Relaxed point defects in ZrMgSc2Sb4 (I4/mmm)

Each is one defect in a periodic cell, named by the atoms that it adds and removes. Nearby atoms may have rearranged, and its site needn't be the most stable one. Unless it was free, the lattice is the bulk crystal's, which may come from another functional.

One interstitial H atom (HMgSb4Sc2Zr), relaxed in r2SCAN with the lattice free:
9
Lattice="-5.8417 -0.049 0.0435 -5.892 -5.8941 0.0912 14.6853 14.6888 5.7429" pbc="T T T"
Zr 0.237 0.268 0.108
Mg -3.135 -3.121 0.175
H 1.289 1.316 1.409
Sc 2.783 6.027 2.538
Sc 0.159 2.759 2.584
Sb 5.692 5.718 2.928
Sb 3.061 3.086 3.011
Sb 6.067 8.614 5.528
Sb 8.645 11.94 5.481
